Relaxed structures: I4/mcm Ni2B(211) on R-3m GeSb2Te4(0001)

3 cells of Ni2B(211) on 5 of GeSb2Te4(0001), with [1-1-1] along [1-210]; the film is strained by +5.0% and −4.3% in the plane and +0.2% along its normal. The learned potential PET-MAD placed the film on the substrate, for up to three pairs of terminations. DFT then relaxed up to 6 Å on each side of the interface, with the rest of the substrate held and the rest of the film rigid, and the same atoms of each slab alone.

The interface (36 B, 10 Ge, 72 Ni, 20 Sb and 40 Te atoms), relaxed in r2SCAN+rVV10:
178
Lattice="4.2598 0 0 -2.1299 18.4456 0 0 0 50.4" pbc="T T F"
Te 0.002 2.46 6.754
Te 2.132 6.149 6.754
Te 0.002 9.838 6.754
Te 2.132 13.527 6.754
Te 0.002 17.216 6.754
Sb 2.136 1.232 8.454
Sb 0.006 4.921 8.454
Sb 2.136 8.61 8.454
Sb 0.006 12.299 8.454
Sb 2.136 15.988 8.454
Te 0.001 0.002 10.464
Te 2.131 3.692 10.464
Te 0.001 7.381 10.464
Te 2.131 11.07 10.464
Te 0.001 14.759 10.464
Ge 0 2.459 12.12
Ge 2.13 6.149 12.12
Ge 0 9.838 12.12
Ge 2.13 13.527 12.12
Ge 0 17.216 12.12
Te 2.13 1.23 13.809
Te 0 4.919 13.809
Te 2.13 8.608 13.809
Te 0 12.297 13.809
Te 2.13 15.986 13.809
Sb 0 0 15.818
Sb 2.13 3.689 15.818
Sb 0 7.378 15.818
Sb 2.13 11.067 15.818
Sb 0 14.757 15.818
Te 0 2.459 17.518
Te 2.13 6.149 17.518
Te 0 9.838 17.518
Te 2.13 13.527 17.518
Te 0 17.216 17.518
Te 2.13 1.23 20.473
Te 0 4.919 20.473
Te 2.13 8.608 20.473
Te 0 12.297 20.473
Te 2.13 15.986 20.473
Sb 0 0 22.173
Sb 2.13 3.689 22.173
Sb 0 7.378 22.173
Sb 2.13 11.067 22.173
Sb 0 14.757 22.173
Te 0 2.459 24.181
Te 2.13 6.149 24.181
Te 0 9.838 24.181
Te 2.13 13.527 24.181
Te 0 17.216 24.181
Ge 2.13 1.23 25.87
Ge 0 4.919 25.87
Ge 2.13 8.608 25.87
Ge 0 12.297 25.87
Ge 2.13 15.986 25.87
Te 2.122 3.639 27.539
Te -0.017 7.423 27.485
Te -2.053 18.413 27.517
Te 2.097 11.059 27.593
Te 0.017 14.75 27.603
Sb 2.104 6.155 29.379
Sb 2.173 13.472 29.516
Sb -0.135 2.456 29.586
Sb 0.02 9.813 29.603
Sb -0.084 17.315 29.605
Te -0.02 4.978 31.077
Te 2.007 8.403 31.337
Te 2.207 15.973 31.303
Te 0.104 12.311 31.486
Te 1.935 1.361 31.594
Ni 4.001 1.534 33.338
B 2.643 4.729 33.421
Ni 0.466 7.703 33.399
B -0.895 10.867 33.427
Ni 1.113 13.841 33.363
Ni 0.483 5.058 33.479
Ni 1.212 11.223 33.547
Ni -1.088 15.274 33.548
B -0.128 16.981 33.483
Ni 1.888 17.329 33.501
Ni 1.777 2.98 33.604
Ni 2.474 9.141 33.624
Ni 1.891 0.409 33.954
Ni 2.623 6.604 33.986
Ni -0.984 12.757 33.961
B 3.822 3.358 34.109
B 0.236 9.55 34.094
B 0.948 15.645 34.143
B 0.774 1.833 35.11
B 1.518 7.98 35.136
B 2.163 14.168 35.083
Ni 2.779 4.671 35.383
Ni -0.796 10.843 35.4
Ni -0.094 16.979 35.423
Ni 4.086 0.088 35.573
Ni 2.898 2.15 35.57
Ni 0.55 6.24 35.57
Ni -0.64 8.313 35.57
Ni 1.229 12.416 35.598
Ni -0.007 14.468 35.565
Ni 0.675 3.728 35.869
Ni 1.364 9.883 35.875
Ni 2.073 16.028 35.89
B 1.925 0.437 36.072
B 2.66 6.577 36.066
B -0.924 12.733 36.064
B -0.365 5.102 37.099
B 0.332 11.252 37.106
B 1.046 17.406 37.11
Ni 0.847 1.787 37.225
Ni 1.562 7.934 37.226
Ni 2.264 14.082 37.228
Ni 1.692 5.419 37.522
Ni 2.385 11.572 37.526
Ni -1.162 17.72 37.532
Ni 2.887 3.367 37.573
Ni -0.669 9.521 37.579
Ni 0.042 15.665 37.583
Ni 3.007 0.854 37.849
Ni -0.54 7 37.846
Ni 0.161 13.152 37.85
B 0.755 3.674 38.025
B 1.465 9.822 38.025
B 2.175 15.971 38.025
B 1.928 2.227 39.033
B 2.638 8.375 39.033
B -0.912 14.524 39.033
Ni -0.343 5.043 39.193
Ni 0.367 11.191 39.193
Ni 1.077 17.34 39.193
Ni 0.994 0.476 39.517
Ni -0.197 2.528 39.47
Ni 1.704 6.624 39.517
Ni 0.513 8.676 39.47
Ni 2.414 12.773 39.517
Ni 1.223 14.825 39.47
Ni 1.823 4.119 39.808
Ni 2.532 10.268 39.808
Ni -1.017 16.416 39.808
B 3.076 0.793 39.953
B -0.474 6.942 39.953
B 0.236 13.091 39.953
B 0.745 5.47 40.992
B 1.455 11.618 40.992
B 2.165 17.767 40.992
Ni 2.046 2.175 41.147
Ni 2.756 8.323 41.147
Ni -0.794 14.472 41.147
Ni 2.873 5.803 41.443
Ni -0.677 11.951 41.443
Ni 0.033 18.1 41.443
Ni -0.189 3.731 41.461
Ni 0.521 9.88 41.461
Ni 1.231 16.028 41.461
Ni -0.063 1.22 41.667
Ni 0.647 7.369 41.667
Ni 1.357 13.517 41.667
B 1.859 4.072 41.905
B 2.569 10.221 41.905
B -0.981 16.369 41.905
B 3.212 2.483 43.106
Ni 0.801 5.437 43.087
B -0.338 8.632 43.106
Ni 1.511 11.585 43.087
B 0.372 14.78 43.106
Ni -2.038 17.734 43.087
Ni 0.972 2.898 43.404
Ni 1.681 9.047 43.404
Ni 2.391 15.195 43.404
Ni 2.236 0.833 43.489
Ni 2.948 4.364 43.549
Ni 2.946 6.981 43.489
Ni -0.602 10.513 43.549
Ni -0.604 13.13 43.489
Ni 0.108 16.661 43.549
B 0.084 1.145 43.682
B 0.794 7.293 43.682
B 1.504 13.442 43.682

The strained slab of I4/mcm Ni2B(211) alone (36 B and 72 Ni atoms), relaxed in r2SCAN+rVV10:
108
Lattice="4.2598 0 0 -2.1299 18.4456 0 0 0 24" pbc="T T F"
B 2.622 4.76 6.853
B -0.926 10.908 6.853
B -0.218 17.058 6.853
Ni 3.998 1.547 6.975
Ni 0.474 5.09 7.029
Ni 0.448 7.696 6.975
Ni 1.184 11.239 7.03
Ni 1.159 13.845 6.975
Ni 1.894 17.388 7.03
Ni 1.72 3.003 7.114
Ni 2.431 9.152 7.114
Ni -1.12 15.3 7.114
B 3.747 3.429 7.406
B 0.198 9.578 7.408
B 0.907 15.727 7.406
Ni 1.88 0.467 7.454
Ni 2.59 6.615 7.454
Ni -0.959 12.764 7.453
B 0.818 1.843 8.624
B 1.528 7.992 8.624
B 2.239 14.14 8.624
Ni 2.764 4.689 8.851
Ni -0.787 10.838 8.851
Ni -0.077 16.986 8.851
Ni 2.883 2.179 9.048
Ni -0.668 8.327 9.048
Ni 0.043 14.476 9.048
Ni 4.079 0.104 9.075
Ni 0.529 6.253 9.074
Ni 1.239 12.401 9.074
Ni 0.652 3.736 9.357
Ni 1.361 9.885 9.357
Ni 2.072 16.033 9.357
B 1.94 0.439 9.541
B 2.65 6.588 9.541
B -0.899 12.736 9.541
B -0.38 5.113 10.575
B 0.329 11.262 10.574
B 1.04 17.41 10.575
Ni 0.854 1.794 10.712
Ni 1.564 7.943 10.712
Ni 2.274 14.091 10.712
Ni 1.693 5.429 11.004
Ni 2.402 11.578 11.004
Ni -1.147 17.726 11.004
Ni 2.892 3.378 11.054
Ni -0.658 9.527 11.054
Ni 0.052 15.675 11.054
Ni 3.016 0.863 11.326
Ni -0.534 7.012 11.326
Ni 0.176 13.16 11.326
B 0.769 3.683 11.499
B 1.479 9.831 11.499
B 2.189 15.98 11.499
B 1.943 2.236 12.507
B 2.653 8.384 12.507
B -0.897 14.533 12.507
Ni -0.328 5.052 12.667
Ni 0.382 11.2 12.667
Ni 1.092 17.349 12.667
Ni -0.182 2.537 12.944
Ni 0.528 8.685 12.944
Ni 1.238 14.834 12.944
Ni 1.009 0.484 12.992
Ni 1.719 6.633 12.992
Ni 2.429 12.781 12.992
Ni 1.837 4.128 13.283
Ni 2.547 10.277 13.283
Ni -1.003 16.425 13.283
B 3.091 0.802 13.428
B -0.459 6.951 13.428
B 0.251 13.099 13.428
B 0.76 5.479 14.466
B 1.47 11.627 14.466
B 2.179 17.776 14.466
Ni 2.06 2.184 14.622
Ni 2.77 8.332 14.622
Ni -0.78 14.481 14.622
Ni -0.174 3.74 14.936
Ni 2.887 5.812 14.917
Ni 0.536 9.888 14.936
Ni -0.663 11.96 14.917
Ni 1.246 16.037 14.936
Ni 0.047 18.109 14.917
Ni -0.049 1.229 15.141
Ni 0.661 7.378 15.141
Ni 1.371 13.526 15.141
B 1.874 4.081 15.379
B 2.584 10.23 15.379
B -0.966 16.378 15.379
B 3.226 2.492 16.58
Ni 0.816 5.446 16.561
B -0.324 8.64 16.58
Ni 1.526 11.594 16.561
B 0.386 14.789 16.58
Ni -2.024 17.743 16.561
Ni 0.986 2.907 16.878
Ni 1.696 9.056 16.878
Ni 2.406 15.204 16.878
Ni 2.251 0.842 16.964
Ni 2.963 4.373 17.024
Ni 2.96 6.99 16.964
Ni -0.587 10.522 17.024
Ni -0.589 13.139 16.964
Ni 0.123 16.67 17.024
B 0.099 1.153 17.157
B 0.809 7.302 17.157
B 1.519 13.451 17.157
